Relaxed structures: Pm-3m MgAg(110) on P21/m Bi2In4S9(001)

6 cells of MgAg(110) on 2 of Bi2In4S9(001), with [1-12] along [010]; the film is strained by −2.2% and −2.5% in the plane and +1.6% along its normal. The learned potential PET-MAD placed the film on the substrate, for up to three pairs of terminations. DFT then relaxed up to 6 Å on each side of the interface, with the rest of the substrate held and the rest of the film rigid, and the same atoms of each slab alone.

The interface (30 Ag, 16 Bi, 32 In, 30 Mg and 72 S atoms), relaxed in r2SCAN+rVV10:
180
Lattice="7.8496 0 0 0 11.127 0 0 0 56" pbc="T T F"
S 2.934 2.212 6.787
S 6.859 2.212 6.787
S 0.987 8.761 7.302
S 4.912 8.761 7.302
In 0.974 3.622 7.669
In 4.898 3.622 7.669
S 2.939 5.414 8.085
S 6.864 5.414 8.085
Bi 0.988 0.069 8.202
Bi 4.913 0.069 8.202
In 2.947 7.975 8.903
In 6.872 7.975 8.903
S 2.95 10.498 9.861
S 6.874 10.498 9.861
S 0.979 2.996 10.145
S 4.903 2.996 10.145
In 2.941 4.548 10.53
In 6.866 4.548 10.53
S 0.984 7.207 10.451
S 4.908 7.207 10.451
Bi 0.981 10.96 12.576
Bi 4.906 10.96 12.576
S 2.944 1.674 12.921
S 6.868 1.674 12.921
S 2.944 5.205 12.907
S 6.868 5.205 12.907
In 0.981 6.854 12.949
In 4.906 6.854 12.949
S 2.944 8.853 13.299
S 6.868 8.853 13.299
S 0.981 10.969 15.164
S 4.906 10.969 15.164
In 2.944 1.841 15.514
In 6.868 1.841 15.514
S 0.981 7.021 15.542
S 4.906 7.021 15.542
S 0.981 3.49 15.556
S 4.906 3.49 15.556
Bi 2.944 8.863 15.887
Bi 6.868 8.863 15.887
In 0.981 4.766 17.641
In 4.906 4.766 17.641
S 2.944 0.719 17.76
S 6.868 0.719 17.76
S 2.944 6.057 18.43
S 6.868 6.057 18.43
S 0.981 9.226 19.283
S 4.906 9.226 19.283
In 0.981 0.733 19.367
In 4.906 0.733 19.367
S 0.981 3.285 19.755
S 4.906 3.285 19.755
In 2.944 4.758 20.779
In 6.868 4.758 20.779
Bi 2.944 8.914 21.084
Bi 6.868 8.914 21.084
S 2.944 0.433 21.259
S 6.868 0.433 21.259
S 0.981 6.323 21.601
S 4.906 6.323 21.601
S 2.944 3.588 23.06
S 6.868 3.588 23.06
S 0.981 9.478 23.402
S 4.906 9.478 23.402
Bi 0.981 0.997 23.577
Bi 4.906 0.997 23.577
In 0.981 5.153 23.883
In 4.906 5.153 23.883
S 2.944 6.626 24.907
S 6.868 6.626 24.907
In 2.944 9.178 25.295
In 6.868 9.178 25.295
S 2.944 0.685 25.378
S 6.868 0.685 25.378
S 0.981 3.854 26.231
S 4.906 3.854 26.231
S 0.981 9.192 26.901
S 4.906 9.192 26.901
In 2.944 5.145 27.02
In 6.868 5.145 27.02
Bi 0.981 1.049 28.774
Bi 4.906 1.049 28.774
S 2.944 2.89 29.12
S 6.868 2.89 29.12
S 2.944 6.421 29.105
S 6.868 6.421 29.105
In 0.981 8.07 29.147
In 4.906 8.07 29.147
S 2.944 10.069 29.497
S 6.868 10.069 29.497
S 0.981 1.058 31.363
S 4.906 1.058 31.363
In 2.944 3.057 31.713
In 6.868 3.057 31.713
S 0.981 8.237 31.74
S 4.906 8.237 31.74
S 0.981 4.706 31.755
S 4.906 4.706 31.755
Bi 2.944 10.078 32.085
Bi 6.868 10.078 32.085
In 0.873 6.182 33.709
In 4.97 6.12 33.778
S 6.996 1.865 33.889
S 2.913 1.918 33.971
S 6.845 7.452 34.591
S 2.914 7.107 34.77
S 4.955 10.457 35.202
In 4.989 1.881 35.338
S 1.126 10.501 35.461
In 1.031 1.905 35.672
S 4.834 4.404 35.785
S 0.821 4.469 35.781
Bi 3.171 9.408 36.811
In 2.788 5.55 37.048
Bi 6.958 9.647 36.996
S 6.758 1.774 37.296
In 6.734 4.513 37.432
S 5.128 7.416 37.846
S 2.824 2.009 37.922
S 0.959 7.75 37.892
Mg 4.195 0.253 39.24
Mg 1.776 3.724 39.46
Mg 4.409 5.74 39.607
Mg 6.962 7.458 39.577
Mg 6.924 1.952 39.692
Mg 1.619 9.328 39.709
Ag 4.36 8.685 39.94
Ag 1.593 0.935 40.012
Ag 1.742 6.408 39.994
Ag 6.853 10.327 39.973
Ag 4.395 2.962 40.053
Ag 7.004 4.705 40.081
Ag 5.55 0.984 41.935
Ag 0.439 2.89 41.981
Ag 3.049 4.742 41.99
Ag 3.036 10.32 41.961
Ag 5.688 6.594 42.051
Ag 0.369 8.415 42.108
Mg 0.37 0.093 42.247
Mg 3.042 7.531 42.186
Mg 2.999 1.956 42.251
Mg 5.655 3.788 42.283
Mg 0.437 5.653 42.278
Mg 5.634 9.362 42.266
Mg 4.329 0.093 44.54
Ag 1.712 1.02 44.54
Mg 6.946 1.947 44.54
Ag 4.329 2.874 44.54
Mg 1.712 3.802 44.54
Ag 6.946 4.729 44.54
Mg 4.329 5.656 44.54
Ag 1.712 6.583 44.54
Mg 6.946 7.511 44.54
Ag 4.329 8.438 44.54
Mg 1.712 9.365 44.54
Ag 6.946 10.292 44.54
Mg 0.408 0.092 46.826
Mg 3.024 1.946 46.826
Mg 5.641 3.801 46.826
Mg 0.408 5.655 46.826
Mg 3.024 7.51 46.826
Mg 5.641 9.364 46.826
Ag 5.639 1.018 46.938
Ag 0.406 2.873 46.938
Ag 3.022 4.727 46.938
Ag 5.639 6.582 46.938
Ag 0.406 8.436 46.938
Ag 3.022 10.291 46.938
Ag 1.718 1.018 49.077
Ag 4.335 2.872 49.077
Ag 6.951 4.727 49.077
Ag 1.718 6.581 49.077
Ag 4.335 8.436 49.077
Ag 6.951 10.29 49.077
Mg 4.334 0.091 49.367
Mg 6.95 1.945 49.367
Mg 1.717 3.8 49.367
Mg 4.334 5.654 49.367
Mg 6.95 7.509 49.367
Mg 1.717 9.363 49.367

The strained slab of Pm-3m MgAg(110) alone (30 Ag and 30 Mg atoms), relaxed in r2SCAN+rVV10:
60
Lattice="7.8496 0 0 0 11.127 0 0 0 23.04" pbc="T T F"
Mg 4.34 0.155 6.657
Mg 6.957 2.01 6.657
Mg 1.723 3.864 6.657
Mg 4.339 5.719 6.657
Mg 6.956 7.573 6.656
Mg 1.723 9.428 6.656
Ag 1.724 1.083 6.947
Ag 4.34 2.937 6.947
Ag 6.956 4.792 6.947
Ag 1.723 6.646 6.947
Ag 4.339 8.501 6.948
Ag 6.956 10.355 6.948
Ag 5.647 1.083 9.113
Ag 0.414 2.938 9.113
Ag 3.03 4.793 9.113
Ag 5.646 6.647 9.112
Ag 0.414 8.502 9.112
Ag 3.03 10.356 9.112
Mg 0.414 0.157 9.199
Mg 3.03 2.011 9.199
Mg 5.647 3.865 9.198
Mg 0.413 5.72 9.199
Mg 3.03 7.574 9.199
Mg 5.647 9.429 9.199
Mg 4.337 0.157 11.522
Ag 1.72 1.084 11.522
Mg 6.953 2.011 11.522
Ag 4.337 2.939 11.522
Mg 1.72 3.866 11.522
Ag 6.953 4.793 11.522
Mg 4.337 5.72 11.522
Ag 1.72 6.648 11.522
Mg 6.953 7.575 11.522
Ag 4.337 8.502 11.522
Mg 1.72 9.429 11.522
Ag 6.953 10.357 11.522
Mg 0.416 0.156 13.808
Mg 3.032 2.011 13.808
Mg 5.649 3.865 13.808
Mg 0.416 5.72 13.808
Mg 3.032 7.574 13.808
Mg 5.649 9.429 13.808
Ag 5.647 1.083 13.92
Ag 0.414 2.937 13.92
Ag 3.03 4.792 13.92
Ag 5.647 6.646 13.92
Ag 0.414 8.501 13.92
Ag 3.03 10.355 13.92
Ag 1.726 1.082 16.059
Ag 4.343 2.936 16.059
Ag 6.959 4.791 16.059
Ag 1.726 6.645 16.059
Ag 4.343 8.5 16.059
Ag 6.959 10.354 16.059
Mg 4.342 0.155 16.349
Mg 6.958 2.01 16.349
Mg 1.725 3.864 16.349
Mg 4.342 5.719 16.349
Mg 6.958 7.573 16.349
Mg 1.725 9.428 16.349

The interface (30 Ag, 16 Bi, 32 In, 30 Mg and 72 S atoms), relaxed in r2SCAN+rVV10:
180
Lattice="7.8496 0 0 0 11.127 0 0 0 56" pbc="T T F"
S 2.253 0.038 6.618
S 6.178 0.038 6.618
S 3.44 3.932 7.041
S 7.365 3.932 7.041
In 1.527 2.415 7.064
In 5.452 2.415 7.064
In 0.333 10.594 8.267
In 4.257 10.594 8.267
S 0.827 8.088 8.377
S 4.752 8.088 8.377
S 0.979 1.736 9.409
S 4.903 1.736 9.409
In 3.086 3.481 9.886
In 7.011 3.481 9.886
Bi 2.799 7.756 10.22
Bi 6.724 7.756 10.22
S 2.897 10.298 10.452
S 6.821 10.298 10.452
S 1.104 5.033 10.577
S 5.029 5.033 10.577
S 2.944 2.372 12.193
S 6.868 2.372 12.193
S 0.981 8.262 12.535
S 4.906 8.262 12.535
Bi 0.981 10.908 12.71
Bi 4.906 10.908 12.71
In 0.981 3.938 13.016
In 4.906 3.938 13.016
S 2.944 5.41 14.04
S 6.868 5.41 14.04
In 2.944 7.962 14.428
In 6.868 7.962 14.428
S 2.944 10.596 14.512
S 6.868 10.596 14.512
S 0.981 2.639 15.365
S 4.906 2.639 15.365
S 0.981 7.976 16.035
S 4.906 7.976 16.035
In 2.944 3.929 16.154
In 6.868 3.929 16.154
Bi 0.981 10.96 17.907
Bi 4.906 10.96 17.907
S 2.944 5.205 18.238
S 6.868 5.205 18.238
S 2.944 1.674 18.253
S 6.868 1.674 18.253
In 0.981 6.854 18.28
In 4.906 6.854 18.28
S 2.944 8.853 18.63
S 6.868 8.853 18.63
S 0.981 10.969 20.496
S 4.906 10.969 20.496
In 2.944 1.841 20.846
In 6.868 1.841 20.846
S 0.981 3.49 20.888
S 4.906 3.49 20.888
S 0.981 7.021 20.873
S 4.906 7.021 20.873
Bi 2.944 8.863 21.219
Bi 6.868 8.863 21.219
In 0.981 4.766 22.973
In 4.906 4.766 22.973
S 2.944 0.719 23.092
S 6.868 0.719 23.092
S 2.944 6.057 23.761
S 6.868 6.057 23.761
S 0.981 9.226 24.615
S 4.906 9.226 24.615
In 0.981 0.733 24.698
In 4.906 0.733 24.698
S 0.981 3.285 25.086
S 4.906 3.285 25.086
In 2.944 4.758 26.11
In 6.868 4.758 26.11
Bi 2.944 8.914 26.416
Bi 6.868 8.914 26.416
S 2.944 0.433 26.591
S 6.868 0.433 26.591
S 0.981 6.323 26.933
S 4.906 6.323 26.933
S 2.944 3.588 28.392
S 6.868 3.588 28.392
S 0.981 9.478 28.734
S 4.906 9.478 28.734
Bi 0.981 0.997 28.909
Bi 4.906 0.997 28.909
In 0.981 5.153 29.214
In 4.906 5.153 29.214
S 2.944 6.626 30.238
S 6.868 6.626 30.238
In 2.944 9.178 30.626
In 6.868 9.178 30.626
S 2.944 0.685 30.71
S 6.868 0.685 30.71
S 0.981 3.854 31.563
S 4.906 3.854 31.563
S 0.981 9.192 32.233
S 4.906 9.192 32.233
In 2.944 5.145 32.352
In 6.868 5.145 32.352
Bi 4.919 1.129 34.233
Bi 1.017 1.172 34.211
S 2.967 6.427 34.449
S 6.838 6.428 34.448
In 0.981 8.023 34.394
In 4.895 8.119 34.455
S 2.985 10.237 34.543
S 6.858 10.173 34.623
S 2.942 3.02 34.703
S 6.911 2.986 34.798
S 1.003 1.02 36.92
S 4.91 1.032 36.888
S 1.021 8.275 36.936
S 4.912 8.213 37.113
In 2.8 3.227 37.276
Bi 6.837 10.078 37.251
Bi 2.957 10.178 37.257
In 6.859 2.859 37.4
S 0.885 4.993 37.695
S 4.915 4.813 37.882
Mg 1.776 6.924 38.982
Mg 6.949 5.114 39.507
Mg 1.81 1.276 39.626
Mg 4.504 3.032 39.713
Mg 4.635 8.575 39.694
Ag 4.397 0.225 40.107
Ag 7.103 2.258 40.14
Ag 1.815 4.039 40.078
Ag 4.229 5.862 40.101
Ag 1.912 9.612 40.112
Ag 7.275 7.873 40.191
Mg 7.092 10.62 40.158
Ag 3.083 7.687 41.911
Ag 0.558 5.94 41.978
Ag 3.131 2.177 42.092
Ag 5.765 4.052 42.135
Ag 0.627 0.451 42.249
Mg 5.757 6.802 42.29
Ag 5.737 9.566 42.307
Mg 5.762 1.272 42.356
Mg 0.525 3.193 42.379
Mg 3.137 4.945 42.393
Mg 0.574 8.736 42.438
Mg 3.164 10.504 42.4
Ag 4.466 0.347 44.668
Mg 1.85 1.274 44.668
Ag 7.083 2.201 44.668
Mg 4.466 3.129 44.668
Ag 1.85 4.056 44.668
Mg 7.083 4.983 44.668
Ag 4.466 5.91 44.668
Mg 1.85 6.838 44.668
Ag 7.083 7.765 44.668
Mg 4.466 8.692 44.668
Ag 1.85 9.619 44.668
Mg 7.083 10.546 44.668
Mg 5.778 1.273 46.954
Mg 0.545 3.128 46.954
Mg 3.162 4.982 46.954
Mg 5.778 6.837 46.954
Mg 0.545 8.691 46.954
Mg 3.162 10.546 46.954
Ag 0.543 0.345 47.067
Ag 3.16 2.2 47.067
Ag 5.776 4.054 47.067
Ag 0.543 5.909 47.067
Ag 3.16 7.763 47.067
Ag 5.776 9.618 47.067
Ag 4.472 0.344 49.205
Ag 7.089 2.199 49.205
Ag 1.856 4.053 49.205
Ag 4.472 5.908 49.205
Ag 7.089 7.762 49.205
Ag 1.856 9.617 49.205
Mg 1.855 1.272 49.496
Mg 4.471 3.127 49.496
Mg 7.088 4.981 49.496
Mg 1.855 6.836 49.496
Mg 4.471 8.69 49.496
Mg 7.088 10.545 49.496
